Relaxed point defects in La3Ga5O12 (Ia-3d)

Each is one defect in a periodic cell, named by the atoms that it adds and removes. Nearby atoms may have rearranged, and its site needn't be the most stable one. Unless it was free, the lattice is the bulk crystal's, which may come from another functional.

O in place of one Ga atom (Ga19La12O49, charge -3), loosely relaxed in r2SCAN:
80
Lattice="6.3306 6.3306 -6.3306 6.3306 6.3306 6.3306 6.3306 -6.3306 -6.3306" pbc="T T T"
O 12.275 0.588 -10.801
Ga 11.069 -0.022 -9.504
O 13.9 2.524 -9.104
O 9.867 1.279 -8.899
Ga 12.618 3.124 -7.94
O 8.848 3.546 -7.642
O 8.209 -0.401 -6.915
O 13.361 4.412 -6.877
O 6.948 -4.479 -6.736
O 11.982 1.863 -6.733
Ga 9.51 -1.57 -6.354
La 9.457 1.568 -6.381
Ga 12.68 6.268 -6.368
Ga 9.489 4.724 -6.341
La 15.794 4.732 -6.318
Ga 6.333 6.296 -6.326
Ga 6.388 -0.034 -6.172
O 7.006 1.864 -5.807
O 10.798 -0.38 -5.714
O 8.188 5.895 -5.739
O 14.568 6.723 -5.738
O 8.77 -2.654 -5.08
O 15.181 2.755 -5.031
O 10.083 3.527 -5.041
La 12.615 3.198 -4.769
La 6.346 -3.242 -4.742
Ga 6.287 3.168 -4.735
O 12.506 5.442 -4.692
O 13.045 0.602 -4.472
O 6.706 -0.674 -4.382
O 9.593 7.8 -4.041
O 9.097 1.271 -3.791
O 16.187 5.026 -3.797
O 7.571 3.77 -3.568
O 13.989 8.919 -3.604
O 4.996 2.519 -3.545
La 14.028 6.338 -3.267
Ga 9.455 -3.168 -3.218
La 11.08 -0.007 -3.183
Ga 15.796 3.174 -3.155
La 8.12 6.311 -3.168
La 4.711 -0.01 -3.149
Ga 7.916 -0.008 -3.13
Ga 9.453 3.148 -3.135
O 4.997 -2.547 -2.792
O 11.352 2.503 -2.752
O 13.94 3.776 -2.753
O 11.786 7.415 -2.721
O 2.746 1.285 -2.551
O 9.113 -1.297 -2.537
O 9.674 4.852 -2.356
O 6.7 0.626 -1.877
O 5.946 5.702 -1.879
La 6.343 3.186 -1.587
Ga 12.644 3.163 -1.58
O 12.674 7.136 -1.588
La 12.597 9.461 -1.615
O 8.789 2.647 -1.273
O 3.814 3.559 -1.294
O 10.066 9.118 -1.294
O 4.449 -0.431 -0.671
O 10.809 0.361 -0.65
O 8.199 6.729 -0.603
O 12.059 4.464 -0.367
La 9.524 4.724 -0.08
La 3.182 1.586 0.045
Ga 9.53 1.555 0.001
Ga 6.328 6.322 -0.024
Ga 9.498 7.907 0.002
O 5.713 1.84 0.373
O 6.945 4.442 0.386
O 11.985 10.763 0.386
O 10.81 6.731 0.639
O 10.169 2.76 1.264
Ga 6.302 3.129 1.582
O 9.106 5.039 2.526
O 5.001 3.85 2.713
Ga 9.486 3.145 3.137
Ga 7.901 6.314 3.149
O 6.717 5.685 4.445

O in place of one Ga atom (Ga19La12O49, charge -5), loosely relaxed in r2SCAN:
80
Lattice="6.3306 6.3306 -6.3306 6.3306 6.3306 6.3306 6.3306 -6.3306 -6.3306" pbc="T T T"
O 12.354 1.364 -9.706
Ga 11.007 0.105 -9.614
O 14.184 2.656 -9.091
O 9.749 1.315 -8.775
Ga 12.684 2.992 -8.071
O 8.925 3.597 -7.607
O 8.215 -0.482 -7.001
O 12.016 1.808 -6.789
O 13.252 4.38 -6.805
O 7.109 -4.226 -6.737
Ga 9.531 -1.651 -6.391
La 9.506 1.538 -6.355
Ga 12.692 6.271 -6.384
Ga 9.61 4.726 -6.284
La 16.074 4.887 -6.259
O 7.058 1.781 -5.97
O 10.801 -0.436 -5.77
O 14.417 6.727 -5.67
O 8.459 5.876 -5.481
O 8.943 -2.803 -5.072
O 15.244 2.774 -5.061
O 10.213 3.469 -5.058
O 17.015 6.703 -5.102
La 6.399 -3.165 -4.789
La 12.728 3.153 -4.847
Ga 6.372 3.009 -4.727
O 13.118 0.688 -4.599
O 6.764 -0.639 -4.478
O 12.222 5.638 -4.494
O 9.096 1.301 -3.867
O 9.934 7.625 -3.792
O 7.654 3.712 -3.566
O 16.17 4.919 -3.584
O 14.002 8.885 -3.581
O 5.083 2.41 -3.515
Ga 3.209 -3.149 -3.17
La 4.794 -0.035 -3.181
Ga 7.999 -0.032 -3.159
La 11.147 -0.006 -3.196
Ga 3.17 3.114 -3.158
La 7.877 6.348 -3.231
Ga 11.076 6.308 -3.187
La 14.251 6.322 -3.24
Ga 9.515 3.113 -3.128
O 5.039 -2.464 -2.763
O 11.402 2.581 -2.825
O 13.934 3.794 -2.841
O 9.182 -1.331 -2.657
O 2.769 1.266 -2.586
O 9.891 5.021 -2.552
O 6.779 0.607 -1.906
O 5.91 5.532 -1.91
O 12.3 6.941 -1.921
La 6.356 3.137 -1.572
Ga 12.668 3.215 -1.618
La 12.734 9.624 -1.549
O 3.826 3.443 -1.29
O 10.26 9.129 -1.316
O 10.272 0.505 -1.24
O 8.846 2.834 -1.239
O 4.509 -0.392 -0.698
O 8.231 6.773 -0.707
O 11.978 4.516 -0.449
Ga 6.323 6.296 -0.104
Ga 9.543 7.977 -0.067
La 3.073 1.508 -0.012
La 9.5 4.777 -0.048
Ga 12.683 6.316 -0.049
Ga 9.601 1.522 0.135
O 5.699 1.859 0.386
O 6.985 4.464 0.404
O 11.971 10.515 0.462
O 10.821 6.77 0.602
O 10.13 2.944 1.29
Ga 6.366 3.13 1.571
O 9.165 5.066 2.465
O 5.089 3.765 2.742
Ga 7.932 6.321 3.035
Ga 3.271 3.18 3.149
O 6.78 5.542 4.186

O in place of one Ga atom (Ga19La12O49, charge +2, atomic moments summing to 0.8 μB), loosely relaxed in r2SCAN:
80
Lattice="6.3306 6.3306 -6.3306 6.3306 6.3306 6.3306 6.3306 -6.3306 -6.3306" pbc="T T T"
Ga 12.675 0.022 -12.626
O 12.309 0.627 -10.751
Ga 11.081 0.006 -9.486
Ga 9.503 3.144 -9.469
O 14.039 2.511 -9.104
O 9.849 1.265 -8.865
Ga 12.695 3.138 -7.921
O 8.865 3.577 -7.609
O 8.136 -0.406 -6.966
O 12.043 1.841 -6.756
O 6.968 -4.435 -6.73
O 13.332 4.467 -6.748
La 9.507 1.58 -6.375
Ga 9.483 -1.587 -6.317
Ga 9.53 4.763 -6.314
La 15.85 4.77 -6.276
Ga 6.38 -0.079 -6.126
O 6.885 1.815 -6.037
O 10.775 -0.39 -5.719
O 8.242 5.97 -5.656
O 14.55 6.766 -5.714
O 8.926 -2.822 -4.991
O 15.202 2.761 -5.04
O 10.143 3.547 -5.044
Ga 6.285 3.114 -4.78
La 12.676 3.074 -4.754
La 6.337 -3.215 -4.736
O 12.427 5.524 -4.699
O 13.07 0.6 -4.466
O 6.753 -0.695 -4.364
O 9.086 1.275 -3.854
O 16.182 5.071 -3.786
O 10.167 7.543 -3.732
O 5.008 2.513 -3.565
O 7.595 3.738 -3.618
O 13.932 8.841 -3.541
La 11.107 0.04 -3.161
Ga 9.468 3.078 -3.239
Ga 15.813 3.173 -3.177
La 7.963 6.259 -3.153
La 14.194 6.315 -3.198
O 11.025 6.618 -3.175
Ga 9.477 -2.984 -3.091
La 4.724 -0.018 -3.143
Ga 7.92 0.038 -3.122
O 5.058 -2.569 -2.763
O 11.369 2.5 -2.779
O 13.939 3.816 -2.783
O 9.107 -1.213 -2.457
O 2.759 1.305 -2.531
O 9.687 4.756 -2.305
O 11.873 7.129 -2.252
O 6.724 0.695 -1.878
O 5.982 5.696 -1.901
La 6.307 3.201 -1.598
Ga 12.638 3.194 -1.589
La 12.696 9.635 -1.59
O 8.843 2.76 -1.306
O 3.778 3.589 -1.31
O 10.137 9.141 -1.298
O 4.461 -0.375 -0.68
O 10.824 0.408 -0.617
O 8.224 6.727 -0.64
O 12.043 4.495 -0.377
Ga 6.357 0.056 -0.084
La 3.149 1.59 -0.104
Ga 9.541 1.597 0.011
Ga 6.338 6.312 -0.007
Ga 9.521 7.921 -0.018
La 9.47 4.756 0.112
O 5.663 1.873 0.398
O 6.957 4.451 0.403
O 12.033 10.806 0.413
O 10.824 6.722 0.619
O 10.151 2.764 1.324
Ga 6.306 3.156 1.588
O 9.099 5.021 2.578
O 5.027 3.84 2.785
Ga 7.915 6.33 3.178
O 6.74 5.722 4.491

O in place of one Ga atom (Ga19La12O49, charge -2, atomic moments summing to 0.9 μB), loosely relaxed in r2SCAN:
80
Lattice="6.3306 6.3306 -6.3306 6.3306 6.3306 6.3306 6.3306 -6.3306 -6.3306" pbc="T T T"
O 12.298 0.604 -10.798
Ga 11.111 -0.015 -9.503
O 13.912 2.562 -9.082
O 9.892 1.277 -8.892
Ga 12.624 3.15 -7.92
O 8.85 3.553 -7.635
O 8.171 -0.367 -6.973
O 13.341 4.432 -6.813
O 6.957 -4.471 -6.735
O 11.988 1.878 -6.722
Ga 9.485 -1.547 -6.384
Ga 12.669 0.009 -6.357
La 9.477 1.582 -6.367
Ga 9.502 4.737 -6.329
La 15.817 4.718 -6.348
Ga 6.344 6.318 -6.32
Ga 12.681 6.294 -6.332
Ga 6.367 -0.053 -6.171
O 6.951 1.855 -5.923
O 10.785 -0.374 -5.732
O 8.196 5.908 -5.739
O 14.59 6.697 -5.709
O 8.77 -2.626 -5.091
O 15.193 2.769 -5.046
O 10.099 3.535 -5.038
Ga 6.28 3.138 -4.758
La 12.61 3.222 -4.751
La 6.348 -3.234 -4.735
O 12.503 5.535 -4.599
O 13.039 0.623 -4.474
O 6.713 -0.66 -4.384
O 9.583 7.832 -4.041
O 9.088 1.271 -3.812
O 16.222 5.029 -3.803
O 5.001 2.501 -3.56
O 7.568 3.735 -3.6
O 13.952 8.862 -3.575
La 14.17 6.306 -3.251
Ga 9.45 -3.144 -3.223
La 11.082 0.01 -3.19
Ga 15.81 3.155 -3.169
La 8.13 6.31 -3.159
La 4.712 -0.024 -3.13
Ga 7.915 -0.003 -3.122
Ga 9.442 3.136 -3.132
O 5 -2.542 -2.78
O 11.354 2.503 -2.751
O 13.953 3.782 -2.758
O 11.538 7.097 -2.723
O 2.75 1.283 -2.557
O 9.119 -1.292 -2.526
O 9.636 4.826 -2.346
O 6.704 0.617 -1.862
O 5.97 5.705 -1.877
O 12.454 7.088 -1.683
La 6.346 3.187 -1.598
Ga 12.648 3.163 -1.58
La 12.667 9.564 -1.611
O 8.783 2.624 -1.267
O 3.807 3.577 -1.314
O 10.149 9.079 -1.314
O 4.46 -0.42 -0.648
O 10.82 0.358 -0.646
O 8.209 6.74 -0.602
O 12.06 4.462 -0.369
La 9.509 4.718 -0.074
Ga 9.534 1.544 0.007
La 3.186 1.607 0.034
Ga 9.518 7.904 0.002
O 5.718 1.854 0.373
O 6.952 4.453 0.39
O 12.008 10.769 0.378
O 10.807 6.711 0.653
O 10.156 2.751 1.28
Ga 6.312 3.144 1.57
O 9.086 5.018 2.536
O 5.027 3.834 2.741
Ga 9.488 3.141 3.14
Ga 7.902 6.325 3.134
O 6.723 5.692 4.442

O in place of one Ga atom (Ga19La12O49, charge -4, atomic moments summing to 0.9 μB), loosely relaxed in r2SCAN:
80
Lattice="6.3306 6.3306 -6.3306 6.3306 6.3306 6.3306 6.3306 -6.3306 -6.3306" pbc="T T T"
O 12.387 0.927 -10.479
Ga 11.051 0.035 -9.517
O 14.022 2.535 -9.111
O 9.869 1.324 -8.769
Ga 12.724 3.155 -7.958
O 8.944 3.576 -7.629
O 8.232 -0.461 -6.992
O 7.136 -4.201 -6.771
O 12.055 1.861 -6.787
O 13.328 4.448 -6.749
Ga 9.53 -1.644 -6.358
Ga 6.371 0.007 -6.368
La 9.52 1.55 -6.346
Ga 9.635 4.705 -6.312
La 16.012 4.863 -6.336
O 7.063 1.813 -5.955
O 10.813 -0.423 -5.749
O 14.429 6.763 -5.676
O 8.487 5.842 -5.512
O 10.227 3.466 -5.052
O 8.919 -2.8 -5.041
O 15.234 2.788 -5.046
O 16.761 6.735 -4.986
La 6.39 -3.183 -4.814
La 12.714 3.158 -4.785
Ga 6.342 3.04 -4.727
O 13.114 0.696 -4.564
O 6.767 -0.619 -4.474
O 12.248 5.668 -4.483
O 9.119 1.288 -3.846
O 9.915 7.618 -3.783
O 7.642 3.713 -3.559
O 16.199 4.916 -3.553
O 14.016 8.883 -3.575
O 5.076 2.42 -3.499
La 7.911 6.276 -3.267
Ga 3.22 -3.151 -3.184
La 4.798 -0.022 -3.182
Ga 7.986 -0.018 -3.153
La 11.148 -0.037 -3.167
Ga 11.099 6.328 -3.178
La 14.289 6.348 -3.232
Ga 9.531 9.468 -3.174
Ga 3.169 3.114 -3.14
Ga 9.525 3.111 -3.142
O 5.083 -2.521 -2.779
O 11.406 2.572 -2.81
O 13.945 3.829 -2.841
O 9.109 -1.373 -2.616
O 2.778 1.269 -2.577
O 9.925 5.014 -2.561
O 6.777 0.63 -1.892
O 5.936 5.635 -1.877
O 12.318 6.971 -1.913
La 6.34 3.152 -1.559
Ga 12.675 3.241 -1.623
La 12.72 9.631 -1.534
O 8.832 2.844 -1.264
O 3.829 3.453 -1.26
O 10.174 9.117 -1.325
O 10.323 0.481 -1.19
O 4.54 -0.412 -0.708
O 8.236 6.76 -0.673
O 11.996 4.538 -0.446
La 9.52 4.787 -0.053
Ga 6.353 6.331 -0.06
Ga 6.348 -0.006 -0.022
La 3.04 1.489 -0.007
Ga 9.527 7.97 -0.032
Ga 9.536 1.577 0.051
O 5.694 1.869 0.398
O 6.985 4.47 0.417
O 11.892 10.523 0.458
O 10.832 6.786 0.609
O 10.149 2.945 1.256
Ga 6.359 3.145 1.589
O 9.189 5.063 2.467
O 5.061 3.747 2.76
Ga 7.947 6.314 3.052
O 6.784 5.525 4.181

La in place of one O atom (Ga20La13O47, charge +1), loosely relaxed in r2SCAN:
80
Lattice="6.3306 6.3306 -6.3306 6.3306 6.3306 6.3306 6.3306 -6.3306 -6.3306" pbc="T T T"
O 12.248 0.646 -10.774
Ga 11.048 0.053 -9.463
Ga 9.492 -3.059 -9.409
O 13.989 2.533 -9.092
O 9.85 1.331 -8.867
Ga 12.686 3.185 -7.925
O 8.885 3.635 -7.684
O 8.096 -0.357 -7.003
O 6.975 -4.47 -6.911
O 11.817 2.056 -6.766
O 13.321 4.465 -6.736
La 9.439 1.645 -6.368
Ga 9.348 -1.571 -6.346
Ga 12.361 0.065 -6.302
La 15.789 4.606 -6.265
Ga 9.445 4.784 -6.343
Ga 6.404 -0.024 -6.161
Ga 6.217 6.212 -6.198
O 6.928 1.888 -5.991
O 10.578 -0.382 -5.676
O 8.181 5.987 -5.678
O 14.518 6.66 -5.655
O 10.04 3.586 -5.05
O 8.798 -2.78 -5.043
O 15.03 2.865 -4.833
La 12.516 3.257 -4.751
La 6.339 -3.224 -4.739
Ga 6.262 3.082 -4.715
O 12.28 5.668 -4.505
O 6.754 -0.674 -4.382
O 9.081 1.278 -3.839
O 9.867 7.63 -3.79
O 16.2 5.095 -3.745
O 13.978 8.842 -3.552
O 4.98 2.496 -3.517
O 7.562 3.767 -3.547
Ga 11.01 6.239 -3.35
Ga 9.501 -3.093 -3.217
La 11.046 -0.032 -3.204
Ga 9.405 3.113 -3.22
La 7.884 6.3 -3.157
La 14.208 6.37 -3.166
Ga 7.927 0.01 -3.122
La 4.761 -0.12 -3.015
O 5.09 -2.561 -2.824
O 11.252 2.592 -2.745
O 13.89 3.956 -2.703
O 9.886 4.955 -2.64
O 9.119 -1.281 -2.531
O 2.89 1.315 -2.375
O 11.964 6.98 -1.882
O 6.743 0.643 -1.842
O 5.896 5.763 -1.825
La 6.303 3.17 -1.564
Ga 12.561 3.301 -1.619
La 12.785 9.692 -1.626
O 10.292 9.273 -1.422
O 8.811 2.63 -1.336
O 3.781 3.619 -1.251
Ga 10.375 7.539 -0.96
O 8.721 6.745 -0.938
O 4.486 -0.418 -0.579
O 10.757 0.286 -0.629
O 12.036 4.475 -0.317
La 9.61 4.496 -0.173
Ga 6.382 -0.006 -0.022
Ga 9.471 1.457 -0.025
La 3.263 1.6 0.078
O 7.148 4.366 0.348
O 5.71 1.845 0.418
O 11.963 10.73 0.491
O 10.897 6.752 0.649
O 10.192 2.628 1.223
La 8.512 6.936 1.457
Ga 6.414 3.167 1.551
O 9.306 4.935 2.339
O 5.084 3.859 2.669
Ga 9.537 3.171 3.085
Ga 7.342 7.335 3.991
O 6.663 5.681 4.643

La in place of one O atom (Ga20La13O47, charge +3), loosely relaxed in r2SCAN:
80
Lattice="6.3306 6.3306 -6.3306 6.3306 6.3306 6.3306 6.3306 -6.3306 -6.3306" pbc="T T T"
Ga 12.604 0.011 -12.578
O 12.233 0.682 -10.772
Ga 11.016 0.094 -9.522
Ga 9.424 -2.999 -9.339
O 14.003 2.508 -9.087
O 9.878 1.344 -8.746
Ga 12.771 3.09 -7.844
O 8.833 3.615 -7.635
O 8.115 -0.359 -6.944
O 6.965 -4.483 -6.669
O 13.271 4.456 -6.72
Ga 12.269 -0.205 -6.524
O 12.545 1.679 -6.463
Ga 9.488 4.781 -6.357
Ga 9.361 -1.565 -6.291
La 9.342 1.643 -6.284
La 15.823 4.735 -6.28
Ga 6.368 -0.079 -6.192
O 6.908 1.86 -5.971
O 10.646 -0.344 -5.653
O 8.216 5.952 -5.687
O 14.517 6.718 -5.658
O 10.115 3.558 -5.086
O 8.816 -2.765 -5.004
O 14.95 3.161 -4.793
La 6.315 -3.199 -4.663
Ga 6.231 3.112 -4.736
La 12.508 3.391 -4.629
O 12.345 5.734 -4.563
O 6.687 -0.658 -4.373
O 9.07 1.28 -3.815
O 16.159 5.143 -3.725
O 9.886 7.6 -3.686
O 4.918 2.509 -3.558
O 7.588 3.713 -3.571
O 13.955 8.926 -3.57
Ga 11.034 6.181 -3.442
La 7.876 6.205 -3.293
Ga 9.475 -3.065 -3.186
Ga 9.441 3.081 -3.172
Ga 3.166 -3.128 -3.146
Ga 7.892 0.006 -3.131
La 11.032 0.014 -3.064
La 14.221 6.415 -3.144
La 4.722 -0.082 -3.01
O 11.347 2.448 -2.731
O 9.98 4.88 -2.674
O 5.049 -2.622 -2.631
O 13.851 3.934 -2.617
O 9.09 -1.255 -2.501
O 2.782 1.323 -2.501
O 5.877 5.665 -1.971
O 12.031 6.934 -1.962
O 6.727 0.677 -1.855
La 6.292 3.117 -1.615
La 12.715 9.639 -1.577
Ga 12.628 3.112 -1.512
O 8.82 2.712 -1.279
Ga 10.366 7.441 -1.284
O 10.19 9.229 -1.335
O 3.784 3.645 -1.228
O 8.697 6.631 -1.097
O 4.467 -0.347 -0.585
O 10.765 0.395 -0.604
O 12.002 4.42 -0.32
La 9.597 4.562 -0.091
Ga 6.386 0.044 -0.048
Ga 9.473 1.543 0.043
La 3.136 1.614 0.003
O 5.713 1.935 0.402
O 6.954 4.63 0.372
O 10.851 6.748 0.483
O 11.977 10.798 0.486
La 8.661 7.45 1.023
O 10.126 2.725 1.341
Ga 6.335 3.246 1.574
O 9.12 5.117 2.507
O 5.035 3.875 2.741
Ga 7.71 6.36 3.343
O 6.641 5.635 4.654

La in place of one O atom (Ga20La13O47, charge +5), loosely relaxed in r2SCAN:
80
Lattice="6.3306 6.3306 -6.3306 6.3306 6.3306 6.3306 6.3306 -6.3306 -6.3306" pbc="T T T"
O 12.283 0.645 -10.864
Ga 11.028 0.053 -9.652
Ga 9.558 -3.017 -9.491
O 13.958 2.47 -9.097
O 9.913 1.33 -8.862
Ga 12.697 3.149 -7.908
O 8.917 3.809 -7.597
O 8.191 -0.338 -7.014
O 13.309 4.499 -6.765
O 6.962 -4.499 -6.728
Ga 12.411 -0.034 -6.707
O 12.13 1.861 -6.581
Ga 9.438 -1.538 -6.359
La 9.411 1.634 -6.34
La 15.775 4.75 -6.345
Ga 9.745 4.783 -6.12
O 8.261 5.935 -6.078
O 6.942 1.892 -5.961
O 10.759 -0.321 -5.748
O 14.519 6.748 -5.689
O 8.831 -2.714 -5.055
O 15.137 2.538 -4.983
O 10.175 3.507 -4.957
La 6.355 -3.147 -4.771
Ga 6.315 3.207 -4.787
La 12.565 3.508 -4.741
O 6.725 -0.637 -4.508
O 12.235 5.81 -4.487
O 9.073 1.29 -3.853
O 16.16 5.087 -3.896
O 9.845 7.617 -3.842
O 5.004 2.579 -3.565
O 7.644 3.826 -3.627
O 13.968 8.938 -3.538
La 7.91 6.313 -3.272
Ga 9.441 -3.163 -3.207
La 10.91 -0.088 -3.161
La 4.84 0.009 -3.188
Ga 7.88 0.013 -3.207
Ga 9.475 3.098 -3.161
Ga 11.055 6.383 -3.159
La 14.22 6.421 -3.167
O 11.464 2.389 -2.863
O 5.058 -2.554 -2.761
O 13.995 3.725 -2.823
O 9.903 5.017 -2.593
O 9.037 -1.288 -2.535
O 2.728 1.021 -2.395
O 5.89 5.654 -2.074
O 6.742 0.711 -1.909
O 12.221 6.997 -1.864
Ga 2.102 -0.735 -1.779
Ga 12.699 3.085 -1.618
La 6.36 3.183 -1.629
La 12.546 9.453 -1.605
O 8.849 2.767 -1.336
O 3.804 3.622 -1.32
O 10.114 9.146 -1.346
O 10.707 0.378 -0.694
O 4.548 -0.358 -0.609
O 12.068 4.443 -0.478
O 8.178 6.706 -0.5
La 9.659 4.706 -0.172
Ga 9.582 7.914 -0.137
Ga 6.393 0.112 -0.05
Ga 12.511 0.064 -0.045
Ga 9.46 1.588 -0.02
La 3.254 1.696 0.028
Ga 12.673 6.327 -0.023
O 12.015 10.833 0.341
O 5.769 1.991 0.358
O 6.928 4.759 0.578
O 10.766 6.711 0.634
O 10.138 2.793 1.234
Ga 6.34 3.263 1.595
La 7.786 6.807 2.061
O 4.969 3.801 2.742
O 9.076 5.049 2.683
Ga 9.563 3.133 3.08
O 6.637 5.745 4.258

La in place of one O atom (Ga20La13O47, charge -1), loosely relaxed in r2SCAN:
80
Lattice="6.3306 6.3306 -6.3306 6.3306 6.3306 6.3306 6.3306 -6.3306 -6.3306" pbc="T T T"
Ga 12.511 -0.073 -12.466
O 12.191 0.68 -10.698
Ga 9.464 -2.997 -9.4
Ga 11.039 0.051 -9.398
O 13.986 2.555 -9.097
O 9.835 1.32 -8.844
Ga 12.692 3.221 -7.934
O 8.768 3.447 -7.74
O 8.123 -0.349 -6.973
O 6.922 -4.546 -6.765
O 11.855 2.094 -6.75
O 13.348 4.532 -6.799
Ga 9.255 4.96 -6.674
Ga 9.396 -1.544 -6.296
La 9.48 1.688 -6.334
La 15.818 4.673 -6.309
Ga 12.432 0.057 -6.239
Ga 6.424 -0.08 -6.145
O 6.934 1.85 -5.947
O 10.628 -0.364 -5.628
O 14.499 6.703 -5.638
O 8.062 5.958 -5.505
O 9.973 3.714 -5.171
O 8.784 -2.782 -5.059
O 14.933 3.037 -4.886
La 12.442 3.418 -4.813
La 6.309 -3.226 -4.737
Ga 6.296 3.089 -4.697
O 12.324 5.748 -4.501
O 6.773 -0.684 -4.358
O 9.12 1.318 -3.85
O 9.839 7.637 -3.819
O 16.189 5.119 -3.72
O 13.937 8.825 -3.584
O 5.009 2.509 -3.528
O 7.58 3.771 -3.515
Ga 10.987 6.262 -3.411
Ga 9.434 3.154 -3.285
Ga 9.498 -3.079 -3.25
La 7.87 6.289 -3.171
Ga 7.981 0.04 -3.14
La 11.185 0.019 -3.137
La 14.209 6.364 -3.123
La 4.773 -0.074 -2.981
O 5.053 -2.551 -2.793
O 11.365 2.507 -2.845
O 13.869 3.936 -2.695
O 9.947 4.937 -2.662
O 9.171 -1.253 -2.562
O 2.938 1.518 -2.508
O 6.803 0.706 -1.872
O 11.945 6.977 -1.913
O 5.905 5.77 -1.78
Ga 12.654 3.1 -1.607
La 6.287 3.195 -1.561
La 12.688 9.543 -1.592
O 8.864 2.684 -1.357
O 10.215 9.232 -1.408
O 3.802 3.679 -1.231
Ga 10.352 7.488 -0.994
O 8.712 6.688 -0.942
O 10.715 0.373 -0.571
O 4.582 -0.363 -0.546
O 12.069 4.408 -0.367
La 9.617 4.534 -0.145
Ga 6.394 0.074 -0.039
Ga 9.424 1.521 -0.008
La 3.136 1.578 -0.048
O 7.142 4.366 0.349
O 5.67 1.892 0.389
O 10.919 6.723 0.616
O 11.898 10.72 0.585
O 10.151 2.652 1.266
Ga 6.375 3.182 1.545
La 8.572 7.153 1.454
O 9.37 4.973 2.297
O 5.053 3.826 2.678
Ga 9.497 3.169 3.08
Ga 7.957 6.156 4.031
O 6.295 5.463 4.782

La in place of one O atom (Ga20La13O47, charge +2, atomic moments summing to 0.7 μB), loosely relaxed in r2SCAN:
80
Lattice="6.3306 6.3306 -6.3306 6.3306 6.3306 6.3306 6.3306 -6.3306 -6.3306" pbc="T T T"
Ga 12.545 -0.112 -12.543
O 12.248 0.653 -10.797
Ga 11.029 0.054 -9.527
Ga 9.493 -3.059 -9.412
O 14.002 2.515 -9.091
O 9.872 1.334 -8.848
Ga 12.722 3.117 -7.885
O 8.895 3.628 -7.683
O 8.112 -0.342 -6.975
O 6.98 -4.472 -6.917
O 12.039 1.868 -6.659
O 13.292 4.439 -6.714
Ga 12.316 -0.099 -6.454
La 9.45 1.647 -6.361
Ga 9.353 -1.569 -6.343
La 15.781 4.604 -6.26
Ga 9.452 4.789 -6.347
Ga 6.393 -0.007 -6.158
O 6.946 1.885 -5.993
O 10.627 -0.39 -5.675
O 8.183 5.986 -5.692
O 14.512 6.652 -5.651
O 10.071 3.576 -5.07
O 8.803 -2.765 -5.036
O 15.012 2.85 -4.823
La 6.346 -3.225 -4.719
Ga 6.271 3.085 -4.73
La 12.519 3.319 -4.688
O 12.29 5.707 -4.496
O 6.727 -0.671 -4.378
O 9.08 1.273 -3.839
O 16.173 5.095 -3.765
O 9.873 7.638 -3.801
O 7.585 3.758 -3.569
O 13.983 8.882 -3.584
O 4.989 2.505 -3.524
Ga 11.015 6.262 -3.341
Ga 9.502 -3.093 -3.215
Ga 9.41 3.112 -3.219
La 7.897 6.283 -3.199
Ga 7.91 0.008 -3.127
La 11.032 -0.027 -3.147
La 14.213 6.396 -3.15
La 4.747 -0.138 -2.994
O 5.097 -2.608 -2.756
O 11.238 2.589 -2.712
O 13.876 3.97 -2.693
O 9.901 4.958 -2.649
O 9.099 -1.28 -2.525
O 2.881 1.322 -2.405
O 5.882 5.7 -1.919
O 11.957 6.985 -1.859
O 6.736 0.637 -1.838
La 6.311 3.129 -1.598
Ga 12.56 3.303 -1.597
La 12.784 9.69 -1.626
O 10.284 9.272 -1.422
O 8.784 2.646 -1.312
O 3.785 3.629 -1.255
Ga 10.351 7.544 -0.955
O 8.692 6.731 -0.935
O 4.489 -0.399 -0.566
O 10.743 0.289 -0.632
O 12.039 4.489 -0.305
La 9.639 4.492 -0.184
Ga 6.382 0.002 -0.018
Ga 9.458 1.459 -0.014
La 3.267 1.611 0.067
O 5.733 1.89 0.411
O 7.03 4.538 0.362
O 11.963 10.735 0.485
O 10.867 6.762 0.656
O 10.198 2.63 1.227
La 8.461 6.936 1.431
Ga 6.391 3.218 1.552
O 9.327 4.945 2.31
O 5.073 3.881 2.686
Ga 9.541 3.18 3.082
Ga 7.339 7.338 3.982
O 6.661 5.688 4.635
